Relaxed structures: Zn0.1875Mg0.8125S/In0.5Al0.5P on Ge(110)

Each layer is strained to the substrate's lattice, and an alloy is one quasirandom cell.

A superlattice of the two layers (Al16In16Mg26P32S32Zn6), relaxed in r2SCAN:
128
Lattice="7.9903 0 0 0 11.3 0 0 0 31.7676" pbc="T T T"
Zn 3.991 5.716 0.845
Zn 7.963 0.02 0.858
S 5.987 4.274 0.867
Zn 7.986 5.706 0.883
S 6.042 9.846 0.903
S 1.929 9.875 0.927
Mg 3.999 11.244 0.922
S 1.995 4.356 0.997
S 7.987 1.299 2.846
Mg 5.997 2.74 2.822
S 3.986 1.35 2.901
Mg 1.981 2.754 2.865
S 7.976 6.927 2.908
S 3.998 6.951 2.867
Mg 1.977 8.334 2.866
Mg 6.002 8.344 2.867
S 5.99 4.122 4.829
S 1.997 9.774 4.839
S 5.984 9.781 4.842
S 1.99 4.129 4.87
Mg 3.992 5.529 4.861
Mg 7.983 5.516 4.887
Mg 3.989 11.203 4.872
Mg 7.987 11.186 4.854
Mg 5.995 2.736 6.835
Mg 1.981 8.357 6.835
Mg 6 8.362 6.841
S 3.991 1.338 6.85
S 7.985 1.296 6.865
Mg 1.986 2.734 6.859
S 3.993 6.95 6.863
S 7.984 6.93 6.876
S 1.997 4.257 8.778
S 5.986 4.252 8.764
Zn 3.993 5.569 8.768
Zn 7.984 5.556 8.782
S 6.042 9.848 8.78
S 1.938 9.852 8.766
Mg 3.992 11.203 8.816
Zn 7.982 11.202 8.765
S 7.988 1.306 10.658
Mg 1.989 2.739 10.699
Mg 5.998 2.741 10.692
S 3.994 6.939 10.68
S 7.987 6.91 10.701
Mg 1.981 8.341 10.683
Mg 6.006 8.345 10.708
S 3.994 1.341 10.79
S 2.001 9.785 12.649
S 2.002 4.111 12.705
S 5.991 4.114 12.7
Mg 0.001 5.511 12.709
Mg 3.996 5.518 12.681
S 5.991 9.784 12.686
Mg 0 11.175 12.65
Mg 3.996 11.174 12.752
S 0 1.3 14.649
S 4.003 6.998 14.635
S 7.985 7.038 14.626
Mg 2.006 2.701 14.694
Mg 5.996 2.703 14.685
Mg 2.014 8.416 14.665
Mg 5.977 8.435 14.721
S 4.01 1.24 14.832
P 1.998 4.228 16.653
P 5.997 4.176 16.679
P 2.114 9.926 16.653
In 4.017 5.676 16.841
In 7.973 5.684 16.805
P 5.871 9.856 16.795
In 7.977 11.236 16.844
Al 4.006 11.277 16.806
P 7.894 7.288 18.741
P 3.993 1.284 18.788
In 2.039 2.888 18.78
In 5.955 2.878 18.836
In 2.044 8.645 18.825
Al 5.961 8.634 18.813
P 0.006 1.405 18.901
P 4.109 7.165 18.891
Al 4.029 0.044 20.815
Al 7.961 0.054 20.827
P 2.104 4.452 20.769
Al 4.027 5.805 20.827
In 7.955 5.811 20.798
P 5.996 9.977 20.801
P 5.881 4.34 20.918
P 2 10.095 20.918
P 7.886 1.506 22.687
In 2.037 2.873 22.744
P 3.999 7.274 22.69
P 4.113 1.397 22.78
Al 5.965 2.876 22.772
P 0.003 7.383 22.782
Al 2.03 8.63 22.772
Al 5.967 8.624 22.769
Al 4.03 0.038 24.745
P 5.995 4.214 24.709
P 2.108 9.982 24.7
In 7.959 0.048 24.774
P 2 4.328 24.798
In 4.033 5.804 24.778
In 7.957 5.802 24.76
P 5.883 9.874 24.798
P 3.999 1.26 26.778
In 2.043 2.864 26.843
P 7.892 7.293 26.794
Al 5.965 8.627 26.835
P 0.008 1.378 26.937
In 5.958 2.859 26.854
P 4.115 7.166 26.927
In 2.044 8.641 26.86
Al 4.033 0.055 28.824
P 2.104 4.472 28.799
In 7.957 5.822 28.835
P 5.996 9.964 28.826
Al 7.959 0.053 28.881
P 5.894 4.352 28.914
Al 4.034 5.823 28.875
P 2.002 10.08 28.971
P 4.119 1.457 30.719
In 2.014 2.84 30.709
P 7.875 1.463 30.782
Al 5.977 2.891 30.76
P 3.995 7.22 30.799
Al 5.996 8.541 30.751
Al 1.994 8.555 30.79
P 0.001 7.265 30.901
